Relaxed surfaces of YLa2Mg2 (R-3m)

Miller indices refer to the conventional cell with roughly a = 5.6 Å, c = 17.5 Å. A slab's termination, or an adsorbate's site, needn't be the most stable one. Unless it was free, the lattice is the bulk crystal's, which may come from another functional.

A (01-15) slab (12 La, 12 Mg and 6 Y atoms), relaxed in r2SCAN:
30
Lattice="5.5619 0 0 2.7809 9.9288 0 0 0 30.2578" pbc="T T F"
La 5.562 8.305 7.731
Mg 2.781 2.167 8.002
Y 5.562 4.194 8.243
La 5.562 0.298 8.352
Mg 2.781 6.439 8.38
La 2.781 4.105 10.75
Y 2.781 0.358 10.891
La 5.562 6.599 10.918
Mg 2.781 8.302 10.858
Mg 5.562 2.375 10.991
La 5.562 0.343 13.532
Mg 5.562 4.323 13.45
Y 2.781 6.411 13.688
Mg 5.562 8.517 13.831
La 2.781 2.613 13.996
La 5.562 6.331 16.262
Mg 2.781 0.427 16.427
Y 5.562 2.533 16.57
La 2.781 8.601 16.726
Mg 2.781 4.621 16.807
La 2.781 2.345 19.34
Mg 2.781 6.569 19.267
Mg 5.562 0.642 19.4
Y 5.562 8.586 19.367
La 5.562 4.839 19.507
Mg 5.562 2.505 21.878
La 2.781 8.646 21.906
Y 2.781 4.75 22.015
Mg 5.562 6.777 22.256
La 2.781 0.639 22.527

A (11-20) slab (12 La, 12 Mg and 6 Y atoms), relaxed in r2SCAN:
30
Lattice="6.6667 0 0 2.0267 8.4423 0 0 0 29.5446" pbc="T T F"
La 3.28 1.738 7.842
La 5.414 6.704 7.842
Mg 6.367 3.373 7.852
Mg 2.327 5.069 7.852
Y 0 0 8.048
Y 4.347 4.221 10.472
Mg 4.677 0.773 10.621
La 1.075 2.377 10.63
La 7.619 6.065 10.63
Mg 4.017 7.669 10.621
Mg 6.278 3.481 13.346
Mg 2.416 4.961 13.346
Y 0 0 13.358
La 3.315 1.8 13.415
La 5.378 6.642 13.415
La 1.032 2.421 16.13
La 7.662 6.021 16.13
Mg 4.736 0.74 16.198
Y 4.347 4.221 16.187
Mg 3.958 7.702 16.198
La 3.272 1.844 18.915
Mg 6.337 3.448 18.923
Mg 2.357 4.995 18.923
La 5.422 6.598 18.915
Y 0 0 19.073
Y 4.347 4.221 21.496
Mg 4.647 0.848 21.692
La 1.067 2.483 21.703
La 7.626 5.96 21.703
Mg 4.047 7.595 21.692

A (10-11) slab (6 La, 6 Mg and 3 Y atoms), relaxed in r2SCAN:
15
Lattice="5.5619 0 0 -2.7809 6.059 0 0 0 28.7415" pbc="T T F"
Mg 2.781 1.025 7.925
La 0 3.538 8.707
Y 0 0.028 9.776
La 2.781 2.366 10.769
Mg 0 5.125 11.619
Mg 0 2.16 12.435
La 2.781 4.943 13.398
Y 2.781 1.276 14.371
La 0 3.669 15.344
Mg 0 0.393 16.307
Mg 2.781 3.487 17.122
La 2.781 0.187 17.973
Y 0 2.525 18.965
La 2.781 5.074 20.034
Mg 2.781 1.528 20.816

A (10-14) slab (10 La, 10 Mg and 5 Y atoms), relaxed in r2SCAN:
25
Lattice="5.5619 0 0 0 8.6821 0 0 0 30.9279" pbc="T T F"
Mg 0 6.571 8.035
La 2.781 4.291 8.539
Y 0 1.617 9.122
La 2.781 7.761 9.527
Mg 0 4.664 10.308
Mg 2.781 1.995 11.009
La 0 7.635 11.685
Y 2.781 5.168 12.236
La 0 2.481 12.711
Mg 2.781 8.452 13.297
Mg 0 5.386 14.278
La 2.781 2.597 15.048
Y 0 0 15.464
La 2.781 6.085 15.88
Mg 0 3.296 16.65
Mg 2.781 0.23 17.631
La 0 6.201 18.217
Y 2.781 3.514 18.692
La 0 1.047 19.243
Mg 2.781 6.687 19.919
Mg 0 4.018 20.62
La 2.781 0.921 21.401
Y 0 7.065 21.806
La 2.781 4.391 22.389
Mg 0 2.112 22.893
